Relaxed structures from a DFT study of these cases:
- W on Ga's site with added H near the interface of amorphous HfO2 on amorphous InGa3Zn2O8
- W on Ga's site near the interface of amorphous HfO2 on amorphous InGa3Zn2O8

They can include metastable forms and reference structures, such as a clean host or a free molecule. Learned potentials proposed many of the starting structures, and made any amorphous part.

A periodic cell (Ga29Hf40In10O160WZn20, charge +3), relaxed in r2SCAN:
260
Lattice="11 0 0 0 11 0 0 0 25.96" pbc="T T T"
Ga 0.916 4.915 0.18
O 0.655 1.409 0.433
Ga 1.866 9.366 0.514
O 4.402 10.952 0.637
O 4.578 5.752 0.732
O 0.647 8.013 0.792
Zn 4.854 1.856 0.925
O 3.497 8.46 0.894
In 9.738 2.434 1.037
O 10.312 5.84 0.964
O 7.739 9.948 1.349
O 1.878 5.567 1.677
O 7.266 5.846 1.713
Zn 7.327 0.829 1.758
Zn 7.17 7.941 1.751
In 9.828 9.829 1.846
O 1.048 10.353 1.895
Zn 5.78 4.554 2.004
Ga 1.452 1.304 2.15
O 3.238 1.963 2.105
O 6.248 2.59 2.133
Ga 4.596 9.754 2.073
Ga 0.505 6.793 2.29
O 9.151 7.79 2.317
Zn 2.736 3.838 2.353
In 3.501 6.801 2.394
O 9.396 0.864 2.463
O 0.845 3.12 2.53
O 8.917 3.638 2.535
Ga 8.973 5.501 2.523
O 5.345 8.065 2.786
O 5.838 0.025 3.023
O 1.696 7.849 3.224
O 4.234 4.769 3.275
O 3.395 10.146 3.424
Zn 4.133 1.008 3.642
Zn 7.547 2.833 3.617
O 10.638 5.746 3.58
Ga 1.554 9.679 3.659
O 1.191 0.696 4.025
Ga 0.411 4.121 4.038
O 10.317 9.627 4.063
O 8.196 5.986 4.27
In 10.091 0.796 4.481
In 9.096 7.882 4.452
Ga 6.766 10.56 4.516
O 3.669 6.935 4.645
Ga 5.535 7.764 4.637
O 7.142 8.79 4.745
O 8.025 0.904 4.967
O 10.373 2.911 5.005
O 1.928 4.641 5.032
O 6.614 3.483 5.128
Ga 3.767 5.066 5.06
O 3.688 1.881 5.243
Ga 7.309 5.095 5.561
O 5.84 6.215 5.648
O 1.74 9.414 5.56
Ga 2.831 8.008 5.886
O 5.873 0.14 6.033
In 1.979 0.96 5.973
Zn 5.055 2.773 6.174
O 4.625 8.603 6.31
O 9.869 7.712 6.381
Zn 0.007 9.263 6.446
O 10.776 0.257 6.544
Ga 7.431 1.046 6.777
Ga 10.557 3.11 6.806
O 3.955 4.426 6.875
Zn 1.806 5.051 7
Ga 4.744 10.258 7.146
O 1.254 2.489 7.239
O 10.895 4.85 7.224
O 8.15 5.095 7.241
O 2.194 7.055 7.322
Zn 5.718 7.155 7.31
Ga 9.659 6.204 7.383
O 3.048 10.892 7.481
O 9.121 2.193 7.57
O 6.306 2.274 7.597
O 8.207 10.659 7.822
Ga 9.867 0.454 8.191
O 7.177 7.642 8.383
O 0.39 9.584 8.482
In 7.761 3.495 8.658
Ga 4.33 4.494 8.822
O 4.678 6.42 8.777
O 5.617 10.342 8.761
Zn 1.979 2.253 8.93
Ga 2.142 10.092 8.901
Ga 2.957 7.088 9.027
Ga 7.33 9.374 8.956
O 10.134 6.689 9.112
Zn 5.466 1.367 9.278
O 3.901 2.717 9.267
O 2.463 5.316 9.423
O 3.342 8.837 9.543
Ga 10.514 8.428 9.611
O 6.118 4.477 9.705
O 2.066 0.496 10.031
O 9.93 0.822 9.993
O 7.224 1.861 10.021
O 8.929 9.177 10.103
In 6.358 6.616 10.179
O 8.856 4.052 10.482
O 1.206 2.843 10.62
Ga 9.558 5.764 10.622
O 6.372 8.864 10.695
Ga 4.706 9.787 10.734
O 0.958 7.976 10.765
O 4.852 0.624 11.041
Ga 8.359 0.834 11.028
Ga 1.694 4.576 10.973
Zn 0.543 0.758 11.14
O 8.192 6.772 11.235
In 3.307 1.978 11.362
Zn 6.889 3.378 11.387
O 0.078 5.299 11.588
O 3.291 4.067 11.797
O 5.071 6.6 11.83
Ga 7.984 8.649 11.764
In 9.886 3.246 12.246
O 8.173 10.482 12.262
O 4.058 9.246 12.392
O 0.314 9.944 12.389
O 7.999 2.032 12.51
Ga 4.568 5.058 12.604
W 0.945 8.26 12.608
O 10.664 1.413 12.715
O 5.963 3.896 12.948
O 2.047 6.669 12.934
O 2.493 1.061 13.021
Zn 5.499 8.056 13.119
O 10.465 7.485 13.185
O 0.926 3.685 13.418
O 7.415 8.117 13.433
Zn 9.785 10.795 13.405
O 9.366 4.658 13.662
Zn 3.332 10.406 13.674
Hf 0.285 5.505 13.828
Hf 6.965 1.185 14.169
Hf 1.162 1.889 14.285
O 1.837 8.745 14.254
O 4.321 5.373 14.451
Zn 8.226 6.873 14.628
Hf 3.146 7.049 14.809
O 8.489 0.084 14.888
O 5.157 2.047 14.875
O 4.86 8.086 14.977
Hf 5.796 4.026 15.102
O 0.316 0.099 15.205
O 7.599 2.732 15.228
O 5.911 10.684 15.232
O 10.3 2.466 15.255
O 1.654 5.731 15.331
O 7.277 5.366 15.541
O 3.015 10.701 15.541
O 10.134 5.944 15.571
O 2.322 2.554 15.725
Hf 9.135 4.122 15.752
Hf 9.672 0.87 16.238
O 7.909 7.924 16.258
Hf 1.331 9.65 16.334
Hf 4.514 0.782 16.371
Hf 6.16 8.964 16.399
O 2.568 7.803 16.646
O 10.901 8.14 16.737
O 0.055 4.059 17.083
O 5.436 4.118 17.059
Hf 0.684 6.273 17.057
Hf 1.904 3.179 17.509
O 8.458 4.422 17.625
O 5.442 7.388 17.59
O 10.322 10.435 17.552
O 6.04 1.33 17.657
O 4.84 9.962 17.684
Hf 6.843 5.811 17.774
Hf 9.117 8.573 17.806
O 7.526 9.888 17.871
O 9.38 1.878 17.957
O 3.554 1.96 17.994
O 2.267 5.107 18.023
O 2.188 10.163 17.996
Hf 3.636 8.252 18.442
O 0.986 1.737 18.585
O 8.23 6.961 18.735
Hf 5.382 2.979 18.81
Hf 10.017 3.722 18.882
O 10.75 5.857 18.869
O 1.654 7.686 19.07
Hf 6.562 0.144 19.302
Hf 10.209 0.514 19.319
Hf 2.768 0.539 19.443
O 6.083 4.945 19.394
O 10.126 8.538 19.6
O 3.846 6.635 19.718
O 7.018 2.233 19.83
Hf 1.807 5.79 19.947
O 4.744 1.029 20.044
O 3.423 9.563 20.099
O 0.832 3.954 20.167
O 8.841 4.613 20.207
O 8.469 10.922 20.177
O 0.865 10.864 20.301
O 4.262 3.53 20.422
O 9.924 2.201 20.498
Hf 9.482 6.56 20.453
Hf 0.93 8.851 20.616
O 6.239 9.839 20.942
O 2.436 1.727 21.146
Hf 4.785 5.424 21.151
O 0.419 6.84 21.306
Hf 7.714 3.342 21.364
O 8.116 7.746 21.356
Hf 0.635 2.441 21.548
O 2.692 5.638 21.75
Hf 8.169 9.691 21.848
Hf 4.462 9.109 21.868
Hf 4.3 2.097 22.011
O 6.673 4.96 21.973
O 5.369 7.245 22.046
O 10.325 9.53 21.984
O 2.356 8.48 22.129
O 9.163 5.691 22.432
O 4.275 0.03 22.52
O 6.309 2.202 22.517
O 4.297 4.036 22.891
O 8.777 2.867 23.008
Hf 7.295 6.713 22.951
O 0.559 3.584 23.146
Hf 1.701 6.815 23.098
O 0.478 1.024 23.238
O 7.29 8.746 23.52
O 8.733 10.826 23.528
Hf 10.729 10.232 23.786
Hf 9.69 4.468 23.937
O 3.234 1.79 24.048
O 0.39 8.267 23.983
O 4.325 8.971 24.018
Hf 7.18 2.212 24.421
O 3.168 6.384 24.41
O 0.372 5.849 24.524
O 5.863 5.976 24.472
Hf 3.981 10.914 24.546
O 6.122 0.346 24.663
Hf 1.327 2.227 24.689
O 8.581 6.51 24.707
Hf 4.203 4.503 24.781
O 1.953 10.379 24.957
O 8.12 3.904 25.167
Hf 7.55 10.005 25.176
Hf 4.707 7.49 25.334
O 5.496 3.035 25.4
Hf 10.248 7.413 25.408
O 10.747 3.535 25.541
O 2.4 3.86 25.548
O 9.666 9.45 25.538
Zn 7.259 5.493 25.807
O 8.243 1.236 25.904
O 6.371 8.389 25.946

A periodic cell (Ga29Hf40In10O160WZn20, charge +2, net moment 1 μB), relaxed in r2SCAN:
260
Lattice="11 0 0 0 11 0 0 0 25.96" pbc="T T T"
Ga 0.922 4.904 0.189
O 0.66 1.39 0.415
Ga 1.868 9.349 0.512
O 4.389 10.951 0.632
O 4.58 5.747 0.714
O 0.683 7.968 0.767
Zn 4.842 1.857 0.934
O 3.505 8.452 0.886
In 9.745 2.433 1.046
O 10.308 5.827 0.965
O 7.733 9.947 1.345
O 1.873 5.539 1.695
O 7.263 5.844 1.704
Zn 7.325 0.831 1.756
Zn 7.164 7.938 1.757
In 9.818 9.827 1.858
O 1.034 10.329 1.887
Zn 5.789 4.544 2.009
Ga 1.443 1.288 2.14
O 3.223 1.959 2.106
O 6.25 2.578 2.126
Ga 4.593 9.744 2.068
Ga 0.496 6.778 2.293
O 9.154 7.788 2.311
Zn 2.718 3.821 2.441
In 3.497 6.784 2.386
O 9.393 0.86 2.458
O 0.807 3.099 2.513
O 8.897 3.628 2.537
Ga 8.959 5.487 2.53
O 5.338 8.053 2.782
O 5.826 0.014 3.009
O 1.683 7.845 3.213
O 4.255 4.764 3.266
O 3.386 10.137 3.413
Zn 4.127 0.993 3.642
Zn 7.538 2.807 3.636
O 10.619 5.737 3.582
Ga 1.552 9.673 3.663
O 1.182 0.686 4.01
Ga 0.383 4.104 4.032
O 10.288 9.627 4.081
O 8.163 5.98 4.263
In 10.075 0.798 4.481
In 9.064 7.874 4.453
Ga 6.748 10.553 4.511
O 3.646 6.915 4.625
Ga 5.503 7.76 4.645
O 7.114 8.779 4.742
O 8 0.909 4.955
O 10.35 2.904 5.009
O 1.95 4.585 4.962
O 6.592 3.479 5.131
Ga 3.796 5.053 5.064
O 3.678 1.905 5.214
Ga 7.284 5.091 5.569
O 1.71 9.381 5.556
O 5.798 6.197 5.655
Ga 2.779 7.959 5.874
O 5.845 0.125 6.021
In 1.96 1.023 5.961
Zn 5.044 2.756 6.19
O 4.577 8.579 6.301
O 9.818 7.729 6.389
Zn 10.955 9.29 6.398
O 10.789 0.304 6.535
Ga 7.41 1.03 6.776
Ga 10.505 3.11 6.818
O 3.931 4.395 6.888
Zn 1.796 4.914 6.958
Ga 4.706 10.239 7.131
O 1.26 2.584 7.228
O 10.861 4.862 7.171
O 8.112 5.099 7.25
O 2.131 6.967 7.274
Zn 5.635 7.129 7.331
Ga 9.632 6.205 7.376
O 3.016 10.915 7.451
O 6.281 2.24 7.612
O 9.096 2.182 7.599
O 8.205 10.636 7.797
Ga 9.862 0.424 8.202
O 7.085 7.649 8.416
O 0.278 9.634 8.472
In 7.704 3.486 8.664
O 5.606 10.315 8.739
Ga 4.287 4.447 8.85
O 4.604 6.394 8.806
Ga 2.076 10.082 8.832
Zn 1.937 2.223 8.928
Ga 7.281 9.384 8.932
Ga 2.848 7.026 8.985
O 10.057 6.699 9.118
Zn 5.427 1.269 9.318
O 3.883 2.637 9.284
O 2.425 5.239 9.421
O 3.317 8.807 9.377
Ga 10.449 8.433 9.606
O 6.068 4.472 9.726
O 2.014 0.46 10.001
O 9.873 0.809 10.018
O 7.135 1.855 10.065
O 8.84 9.18 10.121
In 6.28 6.612 10.19
O 8.809 4.05 10.499
O 1.149 2.795 10.626
Ga 9.501 5.773 10.638
O 1.023 7.981 10.612
O 6.196 8.804 10.835
Ga 4.486 9.626 10.751
Ga 8.303 0.838 11.041
Ga 1.671 4.517 10.986
O 4.76 0.425 11.103
Zn 0.501 0.717 11.135
O 8.116 6.773 11.241
In 3.291 1.893 11.336
Zn 6.911 3.417 11.406
O 0.059 5.29 11.539
O 3.299 3.997 11.755
Ga 7.926 8.661 11.771
O 5.062 6.569 11.93
O 3.155 9.167 12.125
In 9.942 3.243 12.212
O 8.091 10.5 12.298
W 1.3 8.345 12.425
O 0.351 9.911 12.38
O 8.031 2.052 12.517
Ga 4.498 4.996 12.638
O 10.688 1.393 12.742
O 2.182 6.625 12.919
O 5.972 3.923 12.958
O 2.519 1.072 13.054
O 10.774 7.511 13.066
Zn 5.836 7.571 13.347
Zn 9.815 10.716 13.341
O 0.983 3.742 13.351
O 7.639 8.099 13.514
O 9.432 4.665 13.647
Zn 3.179 10.357 13.683
Hf 0.319 5.614 13.763
Hf 7.051 1.153 14.17
Hf 1.188 1.976 14.252
O 1.868 8.703 14.352
O 4.365 5.366 14.486
Zn 8.502 6.907 14.726
O 5.232 2.033 14.85
Hf 3.166 7.049 14.822
O 8.601 0.07 14.88
O 4.906 8.126 14.908
Hf 5.872 4.019 15.091
O 10.361 2.497 15.241
O 7.669 2.726 15.22
O 0.445 0.151 15.264
O 1.662 5.745 15.318
O 6.006 10.688 15.277
O 7.324 5.381 15.514
O 10.154 6.002 15.544
O 3.14 10.637 15.564
O 2.392 2.559 15.706
Hf 9.188 4.134 15.717
Hf 9.773 0.878 16.223
Hf 4.571 0.81 16.348
O 7.919 7.896 16.317
Hf 1.389 9.625 16.306
Hf 6.196 8.975 16.44
O 2.618 7.761 16.684
O 10.935 8.149 16.763
O 5.49 4.109 17.049
O 0.094 4.09 17.059
Hf 0.733 6.285 17.058
Hf 1.944 3.181 17.486
O 8.506 4.445 17.597
O 5.449 7.377 17.567
O 10.317 10.434 17.571
O 6.075 1.334 17.66
O 4.9 9.965 17.748
Hf 6.883 5.818 17.753
Hf 9.152 8.576 17.835
O 9.426 1.894 17.938
O 7.546 9.873 17.89
O 3.59 1.966 17.984
O 2.3 5.102 18.028
O 2.236 10.145 17.987
Hf 3.662 8.255 18.457
O 1.019 1.744 18.558
Hf 5.415 2.987 18.806
O 8.249 6.959 18.759
Hf 10.049 3.736 18.863
O 10.777 5.86 18.866
O 1.676 7.685 19.083
Hf 6.563 0.132 19.3
Hf 10.213 0.525 19.316
Hf 2.786 0.538 19.423
O 6.105 4.954 19.379
O 10.149 8.527 19.62
O 3.871 6.641 19.728
O 7.037 2.231 19.833
O 4.758 1.024 20.043
Hf 1.828 5.788 19.951
O 3.417 9.565 20.122
O 0.849 3.956 20.168
O 8.86 4.606 20.19
O 8.483 10.918 20.176
O 0.878 10.869 20.278
O 4.287 3.53 20.416
O 9.941 2.21 20.493
Hf 9.503 6.551 20.457
Hf 0.96 8.859 20.624
O 6.254 9.831 20.95
O 2.452 1.727 21.135
Hf 4.808 5.419 21.148
O 0.44 6.834 21.309
Hf 7.743 3.337 21.361
O 8.146 7.743 21.367
Hf 0.653 2.44 21.545
O 2.712 5.635 21.751
Hf 4.475 9.106 21.877
Hf 8.192 9.689 21.851
Hf 4.316 2.091 22.005
O 6.693 4.955 21.964
O 5.39 7.242 22.046
O 10.352 9.541 21.984
O 2.366 8.476 22.146
O 9.177 5.671 22.423
O 4.29 0.028 22.52
O 6.326 2.197 22.511
O 4.314 4.029 22.887
Hf 7.309 6.708 22.95
O 8.791 2.856 23.012
O 0.567 3.583 23.14
Hf 1.705 6.804 23.101
O 0.493 1.02 23.228
O 7.309 8.741 23.521
O 8.752 10.818 23.532
Hf 10.75 10.227 23.796
Hf 9.696 4.463 23.944
O 3.238 1.781 24.044
O 0.383 8.252 23.975
O 4.339 8.968 24.017
Hf 7.183 2.205 24.422
O 3.18 6.383 24.401
O 0.377 5.839 24.527
O 5.875 5.971 24.462
Hf 3.983 10.909 24.547
O 6.127 0.337 24.661
Hf 1.333 2.228 24.684
O 8.594 6.488 24.698
Hf 4.208 4.498 24.781
O 1.951 10.354 24.945
O 8.122 3.896 25.166
Hf 7.561 10.003 25.177
Hf 4.718 7.482 25.333
O 5.497 3.025 25.395
Hf 10.253 7.405 25.413
O 10.752 3.526 25.541
O 2.4 3.862 25.523
O 9.678 9.44 25.546
Zn 7.261 5.485 25.804
O 8.252 1.228 25.895
O 6.385 8.379 25.938

A periodic cell (Ga29Hf40In10O160WZn20, charge +2, net moment 1 μB), relaxed in r2SCAN:
260
Lattice="11 0 0 0 11 0 0 0 25.96" pbc="T T T"
O 6.344 8.358 0.004
Ga 0.868 4.913 0.19
O 0.633 1.425 0.464
Ga 1.83 9.373 0.565
O 4.534 5.743 0.745
O 4.362 10.963 0.661
O 0.599 8.026 0.787
O 3.468 8.467 0.919
Zn 4.828 1.869 0.963
O 10.268 5.85 0.964
In 9.717 2.454 1.083
O 7.69 9.971 1.35
O 1.837 5.58 1.672
O 7.216 5.858 1.719
Zn 7.297 0.862 1.767
Zn 7.117 7.961 1.805
In 9.779 9.845 1.879
O 1.01 10.366 1.937
O 3.198 1.983 2.116
Zn 5.73 4.576 2.062
Ga 4.544 9.778 2.118
Ga 1.42 1.311 2.19
O 6.22 2.624 2.157
Ga 0.47 6.812 2.29
O 9.098 7.808 2.339
Zn 2.682 3.851 2.357
O 9.357 0.886 2.49
In 3.461 6.815 2.454
O 0.792 3.137 2.56
O 8.877 3.675 2.557
Ga 8.919 5.545 2.558
O 5.286 8.086 2.84
O 5.787 0.064 3.021
O 1.671 7.877 3.198
O 4.15 4.795 3.305
O 3.342 10.194 3.459
O 10.596 5.782 3.582
Zn 4.09 1.044 3.695
Zn 7.52 2.874 3.672
Ga 1.504 9.694 3.73
O 1.161 0.74 4.068
Ga 0.343 4.153 4.066
O 10.274 9.663 4.053
O 8.148 6.047 4.28
In 10.056 0.825 4.531
In 9.064 7.927 4.503
Ga 6.727 10.619 4.519
O 3.605 6.922 4.713
Ga 5.489 7.824 4.712
O 7.11 8.855 4.729
O 7.978 0.974 4.966
O 10.319 2.963 5.06
O 6.584 3.591 5.147
O 1.805 4.662 5.123
Ga 3.63 5.05 5.099
O 3.64 2.078 5.199
Ga 7.278 5.199 5.623
O 1.644 9.344 5.593
O 5.848 6.338 5.747
O 5.803 0.209 6.003
In 1.923 1.216 5.997
Ga 2.763 7.984 5.972
Zn 5.035 2.872 6.211
O 4.551 8.66 6.31
O 9.79 7.799 6.447
O 10.793 0.324 6.555
Zn 10.977 9.3 6.582
Ga 7.388 1.073 6.798
Ga 10.439 3.262 6.865
O 3.925 4.499 6.899
Zn 1.711 5.109 7.143
Ga 4.682 10.317 7.141
O 1.153 2.655 7.319
O 8.129 5.173 7.285
O 2.991 0.023 7.382
O 10.784 4.981 7.355
O 2.079 7.093 7.412
Zn 5.505 7.19 7.43
O 9.064 2.238 7.593
O 6.269 2.304 7.6
Ga 9.572 6.37 7.571
O 8.219 10.684 7.777
Ga 9.862 0.494 8.204
O 7.086 7.661 8.391
O 0.27 9.761 8.606
In 7.678 3.565 8.655
O 5.657 10.422 8.69
Ga 2.092 10.235 8.811
Ga 4.219 4.565 8.885
O 4.473 6.534 8.918
Ga 7.29 9.402 8.913
Zn 1.825 2.47 9.047
O 3.825 2.733 9.246
Ga 2.675 7.175 9.212
Zn 5.407 1.412 9.292
O 10.027 6.935 9.289
O 3.377 9.015 9.296
O 2.379 5.238 9.424
O 6.035 4.552 9.63
O 2.011 0.614 9.984
O 9.893 0.93 10.014
Ga 10.554 8.655 9.975
O 7.144 1.927 10.058
In 6.268 6.626 10.189
O 8.756 9.321 10.168
O 8.81 4.128 10.439
O 1.329 7.835 10.474
Ga 4.547 9.75 10.639
Ga 9.498 5.85 10.716
O 6.188 8.832 10.71
O 1.144 2.948 10.795
O 4.791 0.539 11.011
Ga 8.299 0.855 10.986
Zn 0.504 0.463 11.104
Ga 1.799 4.715 11.151
In 3.285 1.927 11.333
O 8.079 6.81 11.34
Zn 7.135 3.453 11.433
O 10.997 5.2 11.574
O 0.034 9.57 11.746
O 3.433 3.97 11.768
Ga 7.787 8.695 11.762
O 5.018 6.531 11.865
In 10.197 3.147 12.042
O 3.675 9.07 12.204
O 7.916 10.582 12.314
O 8.241 2.051 12.476
O 2.096 6.327 12.532
W 1.368 8.117 12.476
Ga 4.609 4.989 12.661
O 10.838 1.19 12.759
O 6.174 4.018 12.912
O 10.737 7.409 13.03
Zn 5.21 8.02 13.05
O 2.636 0.967 13.052
Zn 9.873 10.476 13.131
O 1.133 3.671 13.434
O 7.173 8.228 13.451
O 9.585 4.471 13.63
Zn 3.296 10.254 13.661
Hf 0.416 5.561 13.762
Hf 7.226 0.878 14.045
O 1.748 8.883 14.105
Hf 1.276 1.861 14.204
O 4.515 5.069 14.544
Zn 7.909 6.87 14.497
O 5.369 1.895 14.558
O 8.789 10.827 14.775
Hf 6.114 3.775 14.961
O 4.787 7.997 14.952
O 7.849 2.463 15.195
O 0.578 0.119 15.347
O 10.534 2.403 15.279
O 1.889 5.836 15.292
O 6.057 10.612 15.289
O 7.468 5.235 15.421
O 10.302 5.884 15.53
Hf 9.34 4.042 15.63
O 3.313 10.492 15.587
O 2.648 2.319 15.682
Hf 3.872 6.495 15.8
Hf 4.471 1.006 16.136
Hf 9.815 0.793 16.169
O 7.811 7.752 16.289
Hf 1.479 9.564 16.292
Hf 6.163 8.939 16.421
O 10.96 8.118 16.707
O 2.602 7.776 16.817
O 5.54 3.907 16.911
Hf 0.739 6.237 16.949
O 0.151 4.04 17.041
O 5.261 6.956 17.258
Hf 1.974 3.125 17.387
O 8.563 4.356 17.534
O 5.897 1.159 17.594
O 10.322 10.377 17.562
Hf 6.989 5.664 17.69
Hf 9.168 8.507 17.756
O 7.611 9.843 17.771
O 9.444 1.83 17.897
O 3.57 1.977 18.008
O 2.371 5.058 17.966
O 2.302 10.164 17.974
O 5.106 9.56 18.069
O 1.036 1.786 18.54
Hf 3.572 8.271 18.612
O 8.217 6.902 18.713
Hf 5.391 2.897 18.773
Hf 10.085 3.671 18.837
O 10.796 5.829 18.828
O 1.628 7.699 19.183
Hf 6.457 10.973 19.241
Hf 10.099 0.456 19.295
O 6.099 4.861 19.279
Hf 2.714 0.569 19.429
O 10.092 8.493 19.583
O 3.86 6.604 19.714
O 7.001 2.14 19.764
Hf 1.773 5.758 19.928
O 4.702 0.966 20.035
O 8.852 4.553 20.142
O 8.386 10.832 20.142
O 0.802 3.942 20.206
O 3.291 9.585 20.216
O 0.797 10.864 20.245
O 4.298 3.483 20.41
Hf 9.468 6.512 20.43
O 9.895 2.158 20.466
Hf 0.888 8.861 20.68
O 6.176 9.778 20.97
Hf 4.767 5.371 21.146
O 2.398 1.719 21.167
Hf 7.704 3.28 21.296
O 0.38 6.804 21.316
O 8.104 7.709 21.35
Hf 0.585 2.399 21.561
O 2.666 5.623 21.727
O 6.662 4.922 21.905
Hf 4.41 9.086 21.94
Hf 8.11 9.652 21.853
Hf 4.283 2.062 22.009
O 10.277 9.534 21.982
O 5.327 7.203 22.052
O 2.307 8.456 22.195
O 9.127 5.646 22.398
O 6.294 2.173 22.484
O 4.252 0.017 22.557
O 4.274 4.016 22.881
Hf 7.256 6.673 22.937
O 8.758 2.838 22.964
O 0.527 3.561 23.149
Hf 1.654 6.771 23.105
O 0.434 1.001 23.256
O 7.242 8.707 23.521
O 8.675 10.802 23.529
Hf 10.672 10.213 23.806
Hf 9.652 4.446 23.916
O 0.326 8.246 23.973
O 3.194 1.78 24.064
O 4.293 8.961 24.059
Hf 7.154 2.191 24.406
O 3.14 6.367 24.404
O 0.325 5.835 24.525
O 5.827 5.951 24.474
Hf 3.935 10.911 24.587
O 6.09 0.33 24.677
Hf 1.29 2.219 24.709
O 8.548 6.489 24.68
Hf 4.175 4.481 24.782
O 1.911 10.369 24.989
O 8.056 3.91 25.104
Hf 7.499 9.978 25.188
O 5.462 3.008 25.389
Hf 10.198 7.402 25.415
Hf 4.668 7.461 25.375
O 10.694 3.532 25.547
O 2.356 3.862 25.543
O 9.612 9.44 25.543
Zn 7.232 5.489 25.82
O 8.22 1.265 25.909
